Relaxed structures: R-3m AgScO2(11-20) on P42/mnm TiO2(100)

2 cells of AgScO2(11-20) on 5 of TiO2(100), with [1-100] along [01-1]; the film is strained by +2.6% and −3.6% in the plane and +0.4% along its normal. The learned potential PET-MAD placed the film on the substrate, for up to three pairs of terminations. DFT then relaxed up to 6 Å on each side of the interface, with the rest of the substrate held and the rest of the film rigid, and the same atoms of each slab alone.

The interface (24 Ag, 128 O, 24 Sc and 40 Ti atoms), relaxed in r2SCAN+rVV10:
216
Lattice="2.9574 4.5875 0 -11.8296 4.5875 0 0 0 50.4" pbc="T T F"
O -2.959 1.715 6.867
O -0.002 1.715 6.867
O -8.874 6.302 6.867
O -5.917 6.302 6.867
O -2.959 6.302 6.867
Ti -4.44 2.211 7.842
Ti -1.482 2.211 7.842
Ti -10.354 6.798 7.842
Ti -7.397 6.798 7.842
Ti -4.44 6.798 7.842
O -5.912 3.413 8.624
O -2.955 3.413 8.624
O 0.003 3.413 8.624
O -8.87 8 8.624
O -5.912 8 8.624
O -1.478 1.005 9.211
O -10.35 5.592 9.211
O -7.393 5.592 9.211
O -4.435 5.592 9.211
O -1.478 5.592 9.211
Ti -8.882 4.555 10.084
Ti -5.924 4.555 10.084
Ti -2.967 4.555 10.084
Ti -0.01 4.555 10.084
Ti -8.882 9.142 10.084
O -7.394 3.74 10.979
O -4.437 3.74 10.979
O -1.479 3.74 10.979
O 1.478 3.74 10.979
O -7.394 8.327 10.979
O -2.957 1.45 11.493
O 0.001 1.45 11.493
O -8.872 6.037 11.493
O -5.914 6.037 11.493
O -2.957 6.037 11.493
Ti -4.436 2.294 12.398
Ti -1.479 2.294 12.398
Ti 1.479 2.294 12.398
Ti -7.394 6.881 12.398
Ti -4.436 6.881 12.398
O -5.915 3.192 13.295
O -2.957 3.192 13.295
O 0 3.192 13.295
O -8.872 7.779 13.295
O -5.915 7.779 13.295
O -1.479 0.898 13.793
O -10.351 5.485 13.793
O -7.394 5.485 13.793
O -4.436 5.485 13.793
O -1.479 5.485 13.793
Ti 0 0 14.691
Ti -8.872 4.588 14.691
Ti -5.915 4.588 14.691
Ti -2.957 4.588 14.691
Ti 0 4.587 14.691
O -7.394 3.689 15.589
O -4.436 3.689 15.589
O -1.479 3.689 15.589
O 1.479 3.689 15.589
O -7.394 8.277 15.589
O -2.957 1.396 16.087
O 0 1.396 16.087
O -8.872 5.983 16.087
O -5.915 5.983 16.087
O -2.957 5.983 16.087
Ti -4.436 2.294 16.985
Ti -1.479 2.294 16.985
Ti 1.479 2.294 16.985
Ti -7.394 6.881 16.985
Ti -4.436 6.881 16.985
O -5.915 3.192 17.883
O -2.957 3.192 17.883
O 0 3.192 17.883
O -8.872 7.779 17.883
O -5.915 7.779 17.883
O -1.479 0.898 18.381
O -10.351 5.485 18.381
O -7.394 5.485 18.381
O -4.436 5.485 18.381
O -1.479 5.485 18.381
Ti 0 0 19.279
Ti -8.872 4.588 19.279
Ti -5.915 4.588 19.279
Ti -2.957 4.588 19.279
Ti 0 4.587 19.279
O -7.393 3.679 20.092
O -4.436 3.655 20.136
O -7.428 8.273 20.13
O -1.445 3.7 20.181
O 1.494 3.697 20.222
O -2.905 1.37 20.701
O -2.958 5.944 20.654
O -5.974 5.969 20.668
O 0.038 1.361 20.838
O -8.905 5.979 20.761
Ti -4.43 2.16 21.408
Ti -4.571 6.96 21.544
Ti 1.473 2.409 21.647
Ti -7.397 6.953 21.576
Ti -1.414 2.185 21.791
O -5.87 3.22 22.29
O -5.933 7.914 22.267
O -3.007 3.224 22.401
O -8.843 7.904 22.52
O -0.024 3.166 22.638
O -4.489 5.635 22.873
O -1.527 5.642 23.094
O -1.646 0.918 23.166
O -7.243 5.76 23.159
O -10.136 5.793 23.292
Ti -5.923 4.423 23.6
Ti -3.034 4.577 23.581
Ti -11.411 4.62 23.887
Ti -0.138 4.722 24.273
Ti -8.583 4.98 24.292
O -7.391 3.612 24.451
O -1.817 3.846 24.743
O -4.555 4.249 24.824
O -7.039 8.36 24.798
O -0.343 0.638 25.34
O -3.192 1.385 25.669
O 0.383 3.497 25.779
O -7.983 5.791 25.87
Sc -1.324 2.306 26.013
Sc -5.863 7.001 26.07
Ag -5.083 2.325 26.197
Ag -9.619 7.121 26.215
O -7.021 2.859 26.74
O -1.907 3.708 27.516
O -9.399 3.66 27.558
Ag -3.783 4.735 27.564
Sc -0.106 4.734 27.564
O -5.751 5.61 27.619
Sc -7.485 4.576 27.665
Ag -11.21 4.704 27.708
O -1.247 1.106 27.753
O -3.555 1.477 29.111
Ag -5.406 2.435 29.23
Sc -1.708 2.497 29.199
O 0.197 3.455 29.194
O -8.003 6.032 29.163
Ag -9.817 7.032 29.21
Sc -6.117 6.977 29.22
O -7.251 3.396 29.388
O -1.367 1.176 30.828
O -9.554 3.77 30.776
O -2.111 3.821 30.78
Ag -11.373 4.766 30.803
Sc -7.707 4.781 30.828
Ag -3.963 4.767 30.802
Sc -0.254 4.791 30.796
O -5.811 5.715 30.847
O -3.624 1.536 32.405
Ag -5.466 2.498 32.406
Sc -1.769 2.496 32.405
O -7.311 3.457 32.405
O 0.083 3.457 32.405
O -8.06 6.123 32.405
Ag -9.902 7.085 32.406
Sc -6.205 7.084 32.405
O -1.396 1.163 34.011
O -9.539 3.83 34.01
O -2.145 3.83 34.01
Ag -11.381 4.792 34.012
Sc -7.684 4.79 34.01
Ag -3.987 4.792 34.012
Sc -0.29 4.79 34.01
O -5.832 5.751 34.011
O -3.624 1.536 35.615
Ag -5.466 2.498 35.617
Sc -1.769 2.496 35.615
O -7.311 3.457 35.616
O 0.083 3.457 35.616
O -8.06 6.123 35.615
Ag -9.902 7.085 35.617
Sc -6.205 7.084 35.615
O -1.396 1.163 37.221
O -9.539 3.83 37.221
O -2.145 3.83 37.221
Ag -11.381 4.792 37.222
Sc -7.684 4.79 37.221
Ag -3.987 4.792 37.222
Sc -0.29 4.79 37.221
O -5.832 5.751 37.221
O -3.624 1.536 38.826
Ag -5.466 2.498 38.827
Sc -1.769 2.496 38.826
O -7.311 3.457 38.826
O 0.083 3.457 38.826
O -8.06 6.123 38.826
Ag -9.902 7.085 38.827
Sc -6.205 7.084 38.826
O -1.401 1.179 40.416
O -9.535 3.814 40.416
O -2.142 3.814 40.416
Ag -11.382 4.789 40.386
Sc -7.685 4.79 40.378
Ag -3.989 4.789 40.386
Sc -0.291 4.79 40.378
O -5.837 5.767 40.416
Ag -5.467 2.492 41.92
Ag -9.903 7.08 41.92
O -3.63 1.525 42.019
O -7.303 3.465 42.014
O 0.091 3.465 42.014
O -8.066 6.113 42.019
Sc -1.769 2.495 42.127
Sc -6.205 7.083 42.127
Ag -11.377 4.794 43.44
Ag -3.983 4.794 43.44
Sc -7.68 4.786 43.451
Sc -0.287 4.786 43.451
O -1.44 1.036 43.556
O -9.49 3.956 43.556
O -2.096 3.956 43.556
O -5.876 5.623 43.556

The strained slab of R-3m AgScO2(11-20) alone (24 Ag, 48 O and 24 Sc atoms), relaxed in r2SCAN+rVV10:
96
Lattice="2.9574 4.5875 0 -11.8296 4.5875 0 0 0 30.72" pbc="T T F"
O -3.584 1.667 6.622
O -7.364 3.319 6.622
O 0.03 3.319 6.622
O -8.02 6.255 6.622
Ag -5.473 2.494 6.736
Sc -1.776 2.492 6.728
Ag -9.909 7.081 6.736
Sc -6.213 7.079 6.728
Sc -7.693 4.787 8.043
Sc -0.3 4.787 8.043
O -1.393 1.168 8.161
O -9.556 3.817 8.159
O -2.162 3.817 8.159
O -5.83 5.756 8.161
Ag -11.39 4.785 8.258
Ag -3.996 4.785 8.258
O -3.634 1.518 9.751
Ag -5.476 2.493 9.781
Sc -1.779 2.493 9.797
O -7.318 3.469 9.751
O 0.076 3.469 9.751
O -8.07 6.106 9.751
Ag -9.912 7.08 9.781
Sc -6.215 7.081 9.797
Sc -7.694 4.788 11.334
Sc -0.3 4.788 11.334
O -1.394 1.171 11.358
O -9.557 3.815 11.357
O -2.163 3.815 11.357
Ag -11.39 4.787 11.377
Ag -3.997 4.787 11.377
O -5.831 5.758 11.358
O -3.633 1.533 12.953
Ag -5.475 2.495 12.954
Sc -1.777 2.493 12.953
O -7.319 3.454 12.953
O 0.074 3.454 12.953
O -8.069 6.121 12.953
Ag -9.911 7.083 12.954
Sc -6.214 7.081 12.953
O -1.405 1.161 14.559
O -9.547 3.827 14.558
O -2.154 3.827 14.558
Ag -11.389 4.789 14.56
Sc -7.692 4.787 14.558
Ag -3.996 4.789 14.56
Sc -0.299 4.787 14.558
O -5.841 5.748 14.559
O -3.633 1.533 16.163
Ag -5.475 2.495 16.165
Sc -1.777 2.493 16.163
O -7.319 3.454 16.164
O 0.074 3.454 16.164
O -8.069 6.121 16.163
Ag -9.911 7.083 16.165
Sc -6.214 7.081 16.163
O -1.405 1.161 17.769
O -9.547 3.827 17.768
O -2.154 3.827 17.768
Ag -11.389 4.789 17.77
Sc -7.692 4.787 17.769
Ag -3.996 4.789 17.77
Sc -0.299 4.787 17.769
O -5.841 5.748 17.769
O -3.633 1.533 19.374
Ag -5.475 2.495 19.375
Sc -1.777 2.493 19.374
O -7.319 3.454 19.374
O 0.074 3.454 19.374
O -8.069 6.121 19.374
Ag -9.911 7.083 19.375
Sc -6.214 7.081 19.374
Ag -11.391 4.786 20.934
Sc -7.693 4.787 20.926
Ag -3.998 4.786 20.934
Sc -0.3 4.787 20.926
O -1.409 1.177 20.964
O -9.544 3.812 20.964
O -2.15 3.812 20.964
O -5.845 5.764 20.964
Ag -5.476 2.49 22.468
Ag -9.912 7.077 22.468
O -3.639 1.522 22.567
O -7.311 3.462 22.562
O 0.082 3.462 22.562
O -8.075 6.11 22.567
Sc -1.778 2.493 22.675
Sc -6.214 7.08 22.675
Ag -11.386 4.791 23.988
Sc -7.689 4.783 23.999
Ag -3.992 4.791 23.988
Sc -0.295 4.783 23.999
O -1.448 1.033 24.104
O -9.498 3.954 24.104
O -2.105 3.954 24.104
O -5.884 5.62 24.104
